Relaxed structures from a DFT study of these cases:
- an O vacancy near the interface of amorphous SiO2 on amorphous InGaZnO4
- an O vacancy with added 2 H near the interface of amorphous SiO2 on amorphous InGaZnO4

They can include metastable forms and reference structures, such as a clean host or a free molecule. Learned potentials proposed many of the starting structures, and made any amorphous part.

A periodic cell (Ga20H2In20O149Si35Zn20, charge +1, net moment 1 μB), relaxed in r2SCAN:
246
Lattice="11 0 0 0 11 0 0 0 26.3236" pbc="T T T"
O 6.866 4.566 0.024
Si 9.301 10.108 0.117
O 4.705 10.32 0.145
O 7.608 10.012 0.182
O 9.766 0.576 0.449
O 6.709 1.922 0.427
O 1.541 7.498 0.537
Zn 8.835 2.171 0.618
O 4.618 3.78 0.579
Zn 0.45 5.807 0.596
O 2.091 2.541 0.726
Ga 6.268 0.187 0.752
O 2.03 10.442 0.809
In 5.419 5.838 0.95
O 9.555 6.037 1.046
O 6.693 7.486 1.172
O 9.987 9.064 1.183
Zn 3.003 3.931 1.935
Ga 0.888 8.786 1.905
In 8.671 7.59 1.996
In 1.85 1.042 2.185
O 9.117 3.197 2.221
O 1.075 4.784 2.224
O 6.066 10.847 2.525
O 4.314 5.46 2.688
Zn 4.576 9.446 2.653
Ga 10.72 3.664 2.926
O 2.622 8.514 2.858
O 10.889 7.553 3.127
O 0.696 10.349 3.147
O 6.061 2.942 3.181
O 3.474 10.981 3.285
O 3.201 2.593 3.371
O 0.576 2.137 3.525
Zn 7.89 2.508 3.505
Zn 3.631 7.047 3.702
Ga 5.578 4.596 3.801
O 8.154 8.595 3.773
In 5.01 1.292 3.912
Zn 0.777 5.991 3.896
O 7.059 5.707 3.955
Zn 7.347 10.332 3.97
O 5.113 8.271 4.17
Ga 2.215 9.915 4.174
O 8.551 0.85 4.288
O 10.339 4.611 4.539
In 10.637 0.632 4.708
O 2.399 6.207 4.933
Zn 6.792 7.462 4.863
In 9.952 8.246 4.885
Ga 2.477 2.297 5.044
O 6.026 10.984 5.312
O 1.818 0.607 5.412
In 8.39 5.016 5.447
O 4.801 4.712 5.467
O 7.28 3.198 5.661
O 2.729 9.056 5.711
O 4.257 2.051 5.819
O 10.844 9.836 5.806
Zn 4.935 9.314 5.9
O 8.613 7.042 6.04
O 1.863 3.602 6.247
O 0.198 7.035 6.173
O 10.103 1.908 6.339
Zn 10.866 3.706 6.325
Ga 3.151 5.025 6.254
In 7.897 1.282 6.411
Ga 1.918 7.572 6.485
Ga 5.623 3.545 6.721
O 6.169 7.954 6.846
O 8.311 10.34 7.013
Ga 4.53 0.972 7.332
In 2.001 10.524 7.257
O 9.427 4.779 7.354
O 3.049 6.434 7.429
Ga 9.997 6.664 7.572
Zn 10.11 9.842 7.631
O 4.297 10.18 7.584
O 6.088 1.827 7.726
O 6.57 4.918 7.715
Ga 7.53 8.842 7.714
O 3.99 3.937 7.867
O 2.879 1.261 8.212
Zn 5.609 6.628 8.236
O 1.593 8.651 8.19
Zn 10.369 1.688 8.323
Ga 2.415 3.02 8.402
O 0.346 0.042 8.495
O 8.46 2.153 8.514
O 9.197 8.185 8.464
Ga 7.974 4.004 8.588
O 0.587 3.241 8.742
O 0.334 6.175 8.841
In 2.302 6.963 9.369
O 4.389 7.69 9.438
O 6.919 9.4 9.387
Ga 6.796 1.475 9.592
Zn 4.855 4.095 9.713
Ga 10.832 4.643 9.705
In 4.812 9.674 9.681
O 6.637 3.353 9.983
O 8.979 4.746 10.01
Zn 1.003 9.647 9.966
O 5.157 0.683 10.082
O 3.132 3.048 10.228
O 6.433 6.332 10.366
O 3.618 5.568 10.494
In 8.573 9.177 10.621
O 2.845 10.126 10.761
O 10.348 10.253 10.835
In 3.215 1.134 10.904
O 7.89 0.921 11.052
Ga 8.001 5.88 11.144
O 1.449 7.975 11.096
Ga 4.851 6.806 11.177
O 0.68 4.987 11.304
Zn 2.547 4.328 11.526
O 10.029 2.631 11.613
O 9.136 7.255 11.584
Ga 10.564 0.868 11.7
In 7.96 2.922 11.779
O 4.78 8.485 12.017
O 1.317 1.458 12.063
In 0.214 6.843 12.345
O 5.816 2.639 12.471
O 7.572 9.342 12.51
O 7.635 4.824 12.602
In 2.735 8.893 12.661
Zn 0.153 3.744 12.786
Zn 7.98 0.233 12.967
O 3.774 1.078 13.021
O 4.46 5.71 13.061
O 9.994 0.102 13.377
O 2.27 4.246 13.442
Ga 5.827 9.189 13.428
Si 5.276 1.479 13.475
O 2.147 6.946 13.484
Zn 8.527 7.913 13.473
O 6.102 0.104 13.611
O 10.361 5.371 13.65
O 10.412 8.386 13.637
In 5.933 4.365 13.75
O 8.208 2.088 13.895
Si 3.023 5.641 13.915
O 1.373 10.131 13.864
In 1.95 1.22 14.012
Si 10.776 9.87 14.135
H 10.725 2.62 14.24
O 6.708 7.801 14.384
O 4.118 9.285 14.438
O 5.228 2.425 14.835
Si 9.353 2.496 14.939
Si 9.789 5.404 15.159
O 8.676 6.595 15.323
O 9.092 3.982 15.508
O 6.343 5.299 15.466
O 3.385 5.625 15.495
Si 7.032 6.721 15.577
H 5.66 2.183 15.678
O 10.262 9.98 15.677
O 2.062 1.918 15.864
Si 4.069 9.677 16.025
O 9.673 1.498 16.156
O 0.027 5.634 16.15
O 5.338 10.647 16.267
O 2.733 10.482 16.463
O 7.835 10.754 16.601
Si 9.435 10.967 16.656
Si 3.56 5.132 17.028
O 6.689 7.357 17.02
O 4.262 8.427 17.008
Si 2.421 0.959 17.114
O 4.345 3.728 17.063
Si 6.444 0.196 17.288
O 6.198 1.825 17.314
O 2.077 4.968 17.671
Si 0.542 5.487 17.663
Si 5.29 7.492 17.84
O 3.711 1.415 17.996
Si 4.869 2.539 17.998
O 4.47 6.108 17.954
O 1.207 0.936 18.155
O 9.921 10.725 18.166
O 0.472 6.976 18.298
O 10.576 4.488 18.494
O 6.315 10.65 18.794
Si 10.894 0.683 19.041
O 10.043 2.032 19.294
O 5.74 8.122 19.269
O 5.294 3.06 19.456
O 2.515 8.061 19.609
Si 1.056 7.361 19.743
Si 10.322 3.539 19.782
Si 5.781 9.622 19.925
O 4.239 9.922 20.323
O 0.315 0.011 20.431
O 3.097 4.067 20.447
O 0.078 8.392 20.511
O 1.224 6.004 20.592
O 0.646 3.472 20.699
Si 4.666 3.854 20.714
O 9.088 4.083 20.695
O 5.292 5.339 20.889
Si 3.256 8.769 20.874
Si 1.727 4.572 21.121
Si 0.558 9.708 21.343
O 6.629 9.778 21.278
O 4.016 7.611 21.721
O 2.116 9.504 21.748
O 4.899 2.998 22.056
Si 5.005 6.389 22.092
Si 8.781 3.963 22.283
O 7.488 3.034 22.527
O 6.447 6.987 22.451
O 1.893 4.725 22.711
O 10.758 9.87 22.709
Si 6.683 10.366 22.813
O 6.011 0.836 22.901
O 8.87 8.052 22.857
Si 6.065 2.433 23.024
O 10.115 3.425 23.015
O 8.506 5.418 22.988
O 8.265 10.608 23.109
Si 7.834 6.883 23.234
O 4.358 5.543 23.338
Si 9.383 9.494 23.424
Si 2.904 5.058 23.916
O 6.025 9.373 23.88
O 5.754 2.908 24.541
Si 10.537 3.45 24.586
O 2.369 6.349 24.749
O 0.706 2.357 24.806
O 2.948 3.691 24.796
O 7.573 6.918 24.844
O 9.666 9.447 25.004
O 2.828 9.092 25.096
O 2.965 0.929 25.153
O 10.884 4.941 25.181
O 9.105 3.19 25.345
Si 2.207 2.373 25.434
In 8.699 5.29 25.691
Si 2.749 7.584 25.736
In 6.204 8.462 25.677
Si 3.118 10.481 25.925
Si 5.928 3.235 26.116
O 4.307 7.306 26.22

A periodic cell (Ga20H2In20O149Si35Zn20, charge +2), relaxed in r2SCAN:
246
Lattice="11 0 0 0 11 0 0 0 26.3236" pbc="T T T"
O 6.878 4.559 0.035
Si 9.309 10.113 0.12
O 7.614 10.004 0.195
O 4.694 10.303 0.191
O 6.709 1.917 0.437
O 9.769 0.575 0.485
O 1.552 7.487 0.548
Zn 8.836 2.172 0.608
O 4.627 3.783 0.589
Zn 0.451 5.805 0.587
O 2.099 2.532 0.736
Ga 6.271 0.18 0.754
O 2.016 10.421 0.821
In 5.429 5.833 0.943
O 9.553 6.033 1.042
O 6.688 7.491 1.182
O 10 9.063 1.181
Zn 3.018 3.922 1.93
Ga 0.905 8.794 1.888
In 8.673 7.598 1.97
In 1.849 1.037 2.186
O 9.132 3.189 2.224
O 1.083 4.779 2.226
O 6.07 10.852 2.532
Zn 4.574 9.451 2.633
O 4.333 5.464 2.694
Ga 10.731 3.661 2.927
O 2.645 8.517 2.859
O 10.912 7.553 3.121
O 6.072 2.934 3.199
O 0.703 10.346 3.159
O 3.476 10.987 3.292
O 3.215 2.6 3.383
O 0.593 2.139 3.54
Zn 7.899 2.489 3.483
Zn 3.651 7.051 3.705
Ga 5.581 4.59 3.806
O 8.166 8.59 3.761
In 5.015 1.288 3.922
Zn 0.8 5.99 3.875
O 7.06 5.7 3.969
Zn 7.355 10.325 3.955
O 5.126 8.286 4.18
Ga 2.225 9.91 4.174
O 8.558 0.845 4.291
O 10.346 4.612 4.539
In 10.645 0.632 4.71
O 2.409 6.209 4.932
Zn 6.803 7.464 4.86
In 9.965 8.235 4.865
Ga 2.479 2.291 5.046
O 6.053 10.986 5.318
O 1.817 0.603 5.423
In 8.399 5.011 5.442
O 4.801 4.703 5.472
O 7.282 3.204 5.679
O 2.726 9.056 5.716
O 4.258 2.038 5.831
O 10.813 9.835 5.804
Zn 4.953 9.32 5.907
O 8.62 7.039 6.022
O 0.202 7.038 6.169
O 10.102 1.912 6.335
O 1.868 3.598 6.25
Zn 10.872 3.706 6.32
Ga 3.154 5.022 6.254
In 7.894 1.282 6.405
Ga 1.922 7.567 6.481
Ga 5.625 3.546 6.728
O 6.182 7.954 6.861
O 8.302 10.369 7.079
O 9.429 4.783 7.348
In 2.01 10.52 7.26
Ga 4.532 0.973 7.354
O 3.039 6.427 7.432
Ga 10.002 6.665 7.563
Zn 10.113 9.841 7.634
O 4.305 10.178 7.588
O 6.092 1.831 7.73
O 6.567 4.922 7.723
Ga 7.535 8.845 7.731
O 3.99 3.934 7.871
O 2.877 1.257 8.222
O 1.591 8.652 8.19
Zn 10.368 1.688 8.316
Zn 5.628 6.634 8.265
Ga 2.416 3.018 8.401
O 0.351 0.045 8.488
O 8.465 2.161 8.513
O 9.205 8.181 8.451
Ga 7.974 4.005 8.585
O 0.588 3.243 8.738
O 0.336 6.172 8.833
In 2.299 6.965 9.367
O 4.383 7.685 9.443
O 6.916 9.352 9.415
Ga 6.796 1.479 9.59
Zn 4.854 4.096 9.72
Ga 10.827 4.644 9.701
In 4.812 9.662 9.7
O 6.636 3.351 9.982
O 8.976 4.761 9.996
Zn 0.999 9.646 9.964
O 5.155 0.675 10.061
O 3.132 3.044 10.227
O 6.41 6.31 10.37
O 3.602 5.566 10.487
In 8.566 9.191 10.648
O 2.842 10.127 10.759
O 10.34 10.261 10.817
In 3.214 1.132 10.902
O 7.881 0.909 11.046
Ga 7.992 5.881 11.141
O 1.445 7.979 11.089
Ga 4.836 6.79 11.2
O 0.671 4.988 11.3
Zn 2.536 4.322 11.523
O 10.022 2.632 11.591
O 9.122 7.26 11.573
Ga 10.559 0.872 11.698
In 7.953 2.914 11.78
O 4.777 8.489 12.007
O 1.313 1.453 12.054
In 0.212 6.846 12.344
O 5.809 2.642 12.464
O 7.575 9.344 12.527
O 7.633 4.82 12.593
In 2.734 8.897 12.667
Zn 0.132 3.751 12.785
Zn 7.974 0.236 12.986
O 3.767 1.083 13.011
O 4.466 5.716 13.041
O 9.989 0.103 13.363
O 2.273 4.252 13.432
Ga 5.818 9.191 13.433
Si 5.268 1.482 13.471
O 2.152 6.949 13.466
Zn 8.522 7.904 13.487
O 6.091 0.106 13.596
O 10.357 5.382 13.645
O 10.409 8.39 13.617
In 5.935 4.362 13.754
O 1.367 10.133 13.846
O 8.209 2.092 13.882
Si 3.027 5.645 13.905
In 1.945 1.221 14.01
Si 10.771 9.871 14.127
H 10.723 2.628 14.222
O 6.686 7.791 14.369
O 4.108 9.29 14.429
O 5.228 2.428 14.828
Si 9.35 2.502 14.933
Si 9.782 5.414 15.157
O 8.663 6.605 15.303
O 9.086 3.989 15.493
O 6.341 5.296 15.465
O 3.396 5.628 15.479
Si 7.017 6.724 15.574
H 5.644 2.182 15.68
O 10.252 9.982 15.664
O 2.053 1.932 15.852
Si 4.061 9.685 16.021
O 9.677 1.499 16.14
O 0.011 5.648 16.152
O 5.336 10.647 16.254
O 2.724 10.499 16.44
O 7.83 10.764 16.589
Si 9.43 10.971 16.65
Si 3.557 5.135 17.019
O 6.674 7.367 17.01
O 4.247 8.434 17.002
Si 2.412 0.972 17.106
O 4.344 3.732 17.053
Si 6.438 0.199 17.283
O 6.187 1.828 17.302
O 2.071 4.967 17.648
Si 0.537 5.491 17.664
Si 5.277 7.5 17.838
O 4.461 6.115 17.945
O 3.703 1.423 17.985
Si 4.863 2.545 17.994
O 1.195 0.947 18.14
O 9.917 10.73 18.157
O 0.476 6.976 18.303
O 10.574 4.488 18.492
O 6.309 10.652 18.788
Si 10.889 0.688 19.037
O 10.035 2.035 19.294
O 5.731 8.129 19.264
O 5.29 3.066 19.451
O 2.517 8.059 19.618
Si 10.32 3.542 19.783
Si 1.057 7.359 19.751
Si 5.774 9.627 19.925
O 4.234 9.928 20.323
O 0.318 0.01 20.42
O 3.095 4.066 20.448
O 0.077 8.391 20.516
O 1.224 6.002 20.601
O 0.644 3.47 20.698
Si 4.666 3.86 20.712
O 9.091 4.091 20.702
O 5.287 5.347 20.886
Si 3.254 8.774 20.881
Si 1.726 4.568 21.124
Si 0.557 9.712 21.34
O 6.621 9.779 21.281
O 4.02 7.621 21.733
O 2.112 9.508 21.754
O 4.906 3.007 22.056
Si 5.005 6.393 22.094
Si 8.787 3.962 22.289
O 7.495 3.034 22.537
O 6.45 6.984 22.459
O 1.894 4.712 22.718
O 10.751 9.883 22.703
Si 6.673 10.369 22.814
O 6.006 0.839 22.904
O 8.873 8.052 22.871
Si 6.068 2.437 23.024
O 10.124 3.423 23.017
O 8.511 5.413 23.015
O 8.254 10.606 23.118
Si 7.837 6.883 23.24
O 4.358 5.544 23.342
Si 9.382 9.501 23.424
Si 2.909 5.046 23.917
O 6.009 9.384 23.891
O 5.757 2.908 24.546
Si 10.544 3.442 24.586
O 0.709 2.346 24.82
O 2.955 3.678 24.802
O 2.372 6.329 24.766
O 7.571 6.919 24.854
O 9.674 9.465 25.005
O 2.832 9.08 25.107
O 2.967 0.914 25.176
O 10.889 4.931 25.189
O 9.108 3.184 25.342
Si 2.211 2.363 25.439
In 8.704 5.285 25.674
Si 2.756 7.569 25.739
In 6.209 8.456 25.671
Si 3.114 10.465 25.939
Si 5.933 3.232 26.117
O 4.315 7.298 26.226

A periodic cell (Ga20H2In20O149Si35Zn20, charge +2), relaxed in r2SCAN:
246
Lattice="11 0 0 0 11 0 0 0 26.3236" pbc="T T T"
Si 9.314 10.08 0.129
O 4.735 10.28 0.084
O 7.624 9.968 0.22
O 6.719 1.883 0.389
O 9.78 0.549 0.453
O 1.574 7.464 0.519
Zn 8.841 2.142 0.561
O 4.64 3.742 0.557
Zn 0.472 5.782 0.569
Ga 6.263 0.153 0.729
O 2.143 2.496 0.722
O 2.079 10.402 0.812
In 5.415 5.788 0.918
O 9.574 6.003 1.023
O 6.684 7.438 1.133
O 10.017 9.038 1.186
Zn 3.011 3.877 1.949
In 8.659 7.564 1.907
Ga 0.933 8.74 1.878
In 1.879 1 2.184
O 9.084 3.216 2.152
O 1.081 4.735 2.191
O 6.032 10.805 2.501
O 4.311 5.417 2.672
Zn 4.59 9.4 2.686
O 2.711 8.47 2.838
Ga 10.708 3.62 2.857
O 10.974 7.492 3.084
O 0.724 10.267 3.143
O 6.02 2.862 3.175
O 3.484 10.949 3.34
O 0.504 2.055 3.395
Zn 7.869 2.481 3.408
O 3.164 2.558 3.431
Zn 3.671 7.001 3.734
O 8.163 8.559 3.673
Ga 5.558 4.529 3.782
Zn 7.395 10.298 3.846
O 7.018 5.65 3.906
Zn 0.821 5.921 3.866
In 5.02 1.229 3.989
O 8.55 0.843 4.213
Ga 2.231 9.846 4.159
O 5.136 8.243 4.256
O 10.366 4.539 4.5
In 10.629 0.617 4.651
In 9.964 8.181 4.779
O 2.419 6.147 4.934
Zn 6.837 7.427 4.852
Ga 2.508 2.217 5.125
In 8.411 4.958 5.348
O 6.171 10.926 5.286
O 1.725 0.568 5.43
O 4.767 4.602 5.45
O 7.286 3.19 5.612
O 2.635 9.018 5.717
O 10.544 9.852 5.763
O 4.21 1.895 5.894
O 8.591 6.971 5.864
Zn 5.033 9.33 5.949
O 0.186 7.009 6.107
In 7.89 1.239 6.319
O 10.077 1.866 6.316
O 1.85 3.551 6.303
Zn 10.838 3.659 6.312
Ga 3.149 4.986 6.27
Ga 1.892 7.523 6.503
Ga 5.652 3.542 6.722
O 6.219 7.981 6.953
O 9.42 4.791 7.309
In 1.974 10.487 7.266
O 2.995 6.378 7.453
Ga 9.987 6.648 7.496
O 8.153 10.558 7.531
Ga 4.491 0.981 7.572
O 6.112 1.853 7.594
Zn 10.021 9.842 7.616
O 4.241 10.16 7.555
O 6.561 4.937 7.701
O 3.987 3.893 7.886
Ga 7.52 8.86 7.898
O 1.56 8.62 8.183
O 2.755 1.258 8.269
Zn 10.328 1.655 8.325
Zn 5.672 6.63 8.333
O 9.212 8.146 8.302
Ga 2.348 3.05 8.379
O 8.471 2.25 8.484
O 0.286 10.989 8.501
Ga 7.975 4.064 8.573
O 0.527 3.235 8.773
O 0.33 6.172 8.793
Ga 6.817 1.494 9.364
In 2.269 6.968 9.395
O 4.36 7.633 9.466
O 6.868 9.127 9.624
O 5.064 0.699 9.68
Zn 4.81 4.14 9.744
Ga 10.782 4.686 9.674
In 4.771 9.61 9.683
O 6.573 3.315 9.928
O 8.943 4.783 10.013
Zn 0.882 9.626 9.971
O 3.061 3.064 10.236
O 6.346 6.174 10.438
O 3.528 5.569 10.561
In 3.188 1.123 10.739
O 2.78 10.137 10.668
O 7.67 0.781 10.852
In 8.387 9.782 10.855
O 10.387 10.383 11.027
O 1.375 7.992 11.101
Ga 7.959 5.846 11.246
O 0.582 4.975 11.324
Ga 4.811 6.769 11.265
Zn 2.42 4.319 11.543
O 9.794 2.46 11.718
In 7.788 2.771 11.695
O 9.072 7.215 11.726
O 4.751 8.53 11.995
Ga 10.685 0.883 12.068
O 1.199 1.938 12.429
In 0.153 6.866 12.394
O 5.843 2.497 12.461
O 7.581 4.655 12.615
Zn 10.927 3.681 12.678
In 2.693 8.981 12.662
O 3.691 0.888 12.775
O 7.595 9.482 12.775
O 4.546 5.752 13.072
Si 5.098 1.409 13.419
O 2.174 6.935 13.423
O 2.425 4.26 13.51
Zn 8.52 7.906 13.505
Ga 5.772 9.15 13.481
O 9.928 0.084 13.617
O 5.969 0.093 13.734
Zn 7.924 0.201 13.695
O 10.379 5.286 13.704
O 1.357 10.15 13.738
In 5.86 4.197 13.814
O 10.404 8.369 13.805
Si 3.117 5.718 13.925
In 2.453 2.142 14.118
Si 10.864 9.858 14.235
O 8.079 2.059 14.271
O 6.652 7.674 14.305
H 10.616 2.539 14.39
O 4.114 9.174 14.478
O 4.599 2.433 14.592
Si 9.32 2.572 15.109
Si 9.819 5.44 15.211
O 8.657 6.581 15.318
O 6.377 5.192 15.469
O 3.449 5.721 15.507
Si 7 6.646 15.533
O 9.171 4.034 15.734
O 10.459 10.056 15.834
O 1.823 1.921 16.009
Si 4.085 9.63 16.046
O 0.067 5.778 16.154
O 5.414 10.518 16.289
O 2.779 10.5 16.402
O 9.669 1.592 16.502
O 7.916 10.744 16.528
Si 9.494 10.863 16.805
O 6.654 7.345 16.945
O 4.35 3.729 16.98
Si 3.608 5.151 17.024
Si 2.426 0.921 17.117
O 4.215 8.403 17.075
Si 6.489 0.177 17.261
O 6.267 1.786 17.307
H 9.851 2.078 17.363
O 2.11 5.013 17.643
Si 0.598 5.584 17.655
Si 5.304 7.479 17.843
O 3.746 1.42 17.925
Si 4.921 2.534 17.889
O 4.524 6.077 17.988
O 1.303 0.684 18.256
O 0.54 7.054 18.323
O 9.893 10.7 18.336
O 10.609 4.571 18.46
O 6.467 10.602 18.765
Si 10.976 0.638 19.133
O 10.204 2.092 19.064
O 5.82 8.098 19.254
O 5.314 3.1 19.353
O 2.6 8.074 19.64
Si 10.397 3.585 19.723
Si 1.132 7.406 19.774
Si 5.891 9.599 19.902
O 4.354 9.928 20.302
O 3.142 4.093 20.413
O 0.176 8.469 20.528
O 0.262 0.109 20.605
O 0.704 3.479 20.642
Si 4.719 3.861 20.644
O 9.133 4.005 20.643
O 1.254 6.024 20.597
O 5.334 5.348 20.862
Si 3.351 8.808 20.882
Si 1.779 4.585 21.098
O 6.738 9.746 21.255
Si 0.641 9.751 21.42
O 4.076 7.636 21.744
O 2.221 9.6 21.73
O 4.966 2.977 21.972
Si 5.047 6.382 22.079
Si 8.833 3.939 22.245
O 7.538 3.026 22.506
O 6.49 6.969 22.45
O 1.922 4.69 22.691
O 6.088 0.818 22.847
O 8.923 8.039 22.837
O 10.879 9.801 22.813
Si 6.782 10.357 22.78
O 8.572 5.411 22.911
Si 6.107 2.417 22.972
O 10.171 3.407 22.976
O 8.368 10.607 23.067
Si 7.891 6.863 23.204
O 4.384 5.521 23.31
Si 9.444 9.465 23.435
Si 2.935 5.028 23.894
O 6.132 9.373 23.861
O 5.769 2.878 24.493
Si 10.569 3.425 24.555
O 2.385 6.316 24.724
O 0.732 2.333 24.806
O 2.974 3.663 24.779
O 7.63 6.881 24.817
O 9.653 9.401 25.022
O 2.978 0.895 25.134
O 2.836 9.062 25.071
O 10.902 4.913 25.164
O 9.125 3.156 25.291
Si 2.238 2.344 25.424
In 6.23 8.427 25.639
In 8.719 5.246 25.668
Si 2.772 7.551 25.704
Si 3.142 10.447 25.901
Si 5.941 3.199 26.071
O 4.331 7.269 26.177
O 6.878 4.53 26.308

A periodic cell (Ga20H2In20O149Si35Zn20, charge +2), relaxed in r2SCAN:
246
Lattice="11 0 0 0 11 0 0 0 26.3236" pbc="T T T"
Si 9.336 10.087 0.125
O 4.746 10.269 0.122
O 7.641 9.97 0.195
O 6.737 1.891 0.412
O 9.786 0.55 0.5
O 1.567 7.465 0.52
Zn 8.85 2.145 0.617
O 4.658 3.744 0.591
Zn 0.468 5.781 0.59
Ga 6.294 0.157 0.735
O 2.167 2.501 0.747
O 2.078 10.406 0.819
In 5.425 5.793 0.923
O 9.562 6.01 1.017
O 6.656 7.47 1.177
O 10.021 9.029 1.179
In 8.65 7.571 1.906
Ga 0.931 8.738 1.877
Zn 3.025 3.88 1.971
In 1.883 1.002 2.193
O 9.081 3.222 2.203
O 1.088 4.738 2.211
O 6.064 10.815 2.505
Zn 4.614 9.405 2.645
O 4.321 5.421 2.682
O 2.716 8.469 2.823
Ga 10.717 3.621 2.877
O 10.983 7.492 3.091
O 6.037 2.867 3.188
O 0.732 10.263 3.154
O 3.505 10.952 3.318
O 0.513 2.053 3.403
Zn 7.883 2.479 3.474
O 3.182 2.565 3.458
Zn 3.686 7.012 3.72
O 8.186 8.56 3.689
Ga 5.572 4.535 3.784
O 7.032 5.657 3.923
Zn 0.83 5.925 3.881
Zn 7.41 10.301 3.855
In 5.027 1.237 3.992
Ga 2.259 9.842 4.137
O 5.145 8.259 4.22
O 8.573 0.829 4.251
O 10.378 4.546 4.516
In 10.655 0.607 4.663
Zn 6.847 7.441 4.835
In 9.991 8.184 4.792
O 2.439 6.158 4.944
Ga 2.533 2.226 5.152
O 6.173 10.939 5.279
O 1.759 0.573 5.429
In 8.419 4.958 5.362
O 4.79 4.606 5.457
O 7.313 3.173 5.619
O 2.673 9.031 5.7
O 10.582 9.845 5.792
O 4.24 1.918 5.931
O 8.628 6.969 5.884
Zn 5.037 9.37 5.909
O 0.234 7.002 6.116
O 10.12 1.854 6.327
O 1.861 3.569 6.301
Zn 10.854 3.653 6.306
Ga 3.162 4.969 6.259
In 7.919 1.219 6.354
Ga 1.952 7.525 6.477
Ga 5.654 3.501 6.715
O 6.202 7.973 6.872
O 9.432 4.772 7.317
In 1.984 10.488 7.255
O 3.194 6.435 7.407
Ga 10.01 6.631 7.485
O 4.245 10.158 7.549
O 8.121 10.486 7.521
Ga 4.504 0.978 7.627
O 6.134 1.835 7.613
Zn 9.996 9.835 7.634
O 6.514 4.913 7.719
O 3.992 3.928 7.91
Ga 7.507 8.768 7.901
Zn 5.306 6.599 7.981
O 1.603 8.592 8.155
O 2.758 1.26 8.296
Zn 10.377 1.654 8.332
O 9.223 8.111 8.319
O 8.503 2.214 8.46
Ga 2.407 3.059 8.457
O 0.304 10.962 8.495
Ga 7.961 4.032 8.577
O 0.578 3.216 8.822
O 0.386 6.122 8.756
Ga 6.848 1.447 9.38
In 2.266 6.973 9.384
O 4.385 7.618 9.458
O 6.854 9.029 9.629
O 5.074 0.683 9.684
Ga 10.776 4.668 9.665
In 4.776 9.605 9.665
Zn 4.933 4.202 9.774
O 6.666 3.258 9.948
O 8.942 4.804 9.985
Zn 0.902 9.611 9.953
O 3.188 3.071 10.277
O 3.418 5.62 10.585
O 6.207 5.9 10.594
O 2.806 10.094 10.655
O 7.724 0.687 10.834
In 3.132 1.103 10.793
In 8.382 9.654 10.865
O 10.367 10.295 10.976
O 1.359 7.984 11.095
Ga 7.91 5.771 11.242
Ga 4.755 6.78 11.232
O 0.517 4.957 11.347
Zn 2.358 4.295 11.504
O 9.886 2.442 11.62
In 7.853 2.639 11.746
O 8.977 7.197 11.691
Ga 10.709 0.82 11.965
O 4.734 8.493 12.035
O 1.351 1.682 12.169
O 5.842 2.379 12.347
In 0.122 6.875 12.366
O 7.632 4.573 12.649
Zn 10.74 3.758 12.71
In 2.682 8.952 12.663
O 3.739 0.784 12.825
O 7.553 9.426 12.806
O 4.479 5.701 13.105
Si 5.138 1.372 13.418
O 2.131 6.893 13.434
O 9.964 0.052 13.538
O 2.34 4.201 13.481
Zn 8.484 7.85 13.498
Ga 5.745 9.147 13.513
In 5.8 4.154 13.581
Zn 7.969 0.139 13.721
O 10.293 5.377 13.712
O 10.354 8.336 13.744
O 6.012 0.082 13.814
O 1.358 10.07 13.776
Si 3.036 5.65 13.93
In 2.41 2.054 13.982
O 8.152 2.058 14.052
H 10.647 2.665 14.233
Si 10.841 9.812 14.22
O 6.601 7.591 14.332
O 4.649 2.5 14.507
O 4.103 9.203 14.508
Si 9.352 2.493 15.037
Si 9.768 5.387 15.238
O 6.361 5.111 15.426
O 8.597 6.527 15.428
O 3.382 5.654 15.52
O 9.091 3.97 15.628
Si 6.974 6.655 15.589
O 10.374 9.939 15.784
O 1.882 2.018 15.893
Si 4.038 9.694 16.068
O 9.74 1.481 16.216
H 5.876 4.67 16.168
O 0.02 5.663 16.189
O 5.38 10.542 16.346
O 2.75 10.591 16.425
O 7.896 10.736 16.518
Si 9.508 10.944 16.704
O 4.573 3.858 16.975
Si 3.518 5.114 17.046
O 6.492 7.203 16.999
Si 2.381 1.048 17.073
O 4.129 8.443 17.076
Si 6.511 0.18 17.275
O 6.278 1.795 17.317
O 2.053 4.776 17.627
Si 0.567 5.453 17.687
O 3.7 1.574 17.877
Si 4.962 2.563 17.905
Si 5.145 7.498 17.89
O 4.307 6.126 18.035
O 1.226 0.935 18.182
O 9.913 10.733 18.237
O 0.661 6.946 18.295
O 10.55 4.53 18.533
O 6.454 10.618 18.787
Si 10.916 0.699 19.08
O 10.059 2.05 19.316
O 5.741 8.123 19.256
O 5.335 3.11 19.375
O 2.643 8.079 19.643
Si 10.326 3.555 19.813
Si 1.194 7.36 19.755
Si 5.864 9.624 19.92
O 4.337 9.964 20.347
O 3.125 3.991 20.427
O 0.34 0.029 20.47
O 0.193 8.393 20.487
O 1.352 6.005 20.608
O 0.663 3.49 20.7
Si 4.706 3.844 20.67
O 9.106 4.101 20.741
O 5.268 5.355 20.861
Si 3.352 8.814 20.912
Si 1.786 4.544 21.12
Si 0.628 9.711 21.347
O 6.725 9.729 21.268
O 4.101 7.657 21.775
O 2.191 9.551 21.753
O 4.986 2.982 22
Si 5.044 6.382 22.097
Si 8.831 3.944 22.332
O 6.515 6.918 22.441
O 7.546 3.013 22.577
O 1.949 4.665 22.711
O 10.824 9.816 22.716
Si 6.75 10.338 22.796
O 6.066 0.804 22.86
O 8.92 8.023 22.878
Si 6.108 2.401 23.007
O 10.178 3.393 23.029
O 8.565 5.386 23.088
O 8.328 10.588 23.107
O 4.397 5.527 23.34
Si 7.878 6.866 23.264
Si 9.441 9.471 23.429
Si 2.946 5.03 23.915
O 6.081 9.347 23.859
O 5.749 2.85 24.525
Si 10.592 3.409 24.602
O 2.384 6.327 24.722
O 0.758 2.318 24.839
O 2.991 3.675 24.816
O 7.595 6.922 24.87
O 9.721 9.45 25.01
O 2.848 9.067 25.086
O 3.014 0.902 25.162
O 10.93 4.9 25.195
O 9.152 3.146 25.347
Si 2.264 2.348 25.45
In 8.727 5.246 25.65
Si 2.768 7.553 25.711
In 6.2 8.444 25.662
Si 3.153 10.448 25.919
Si 5.95 3.199 26.092
O 4.323 7.265 26.194
O 6.883 4.539 26.297
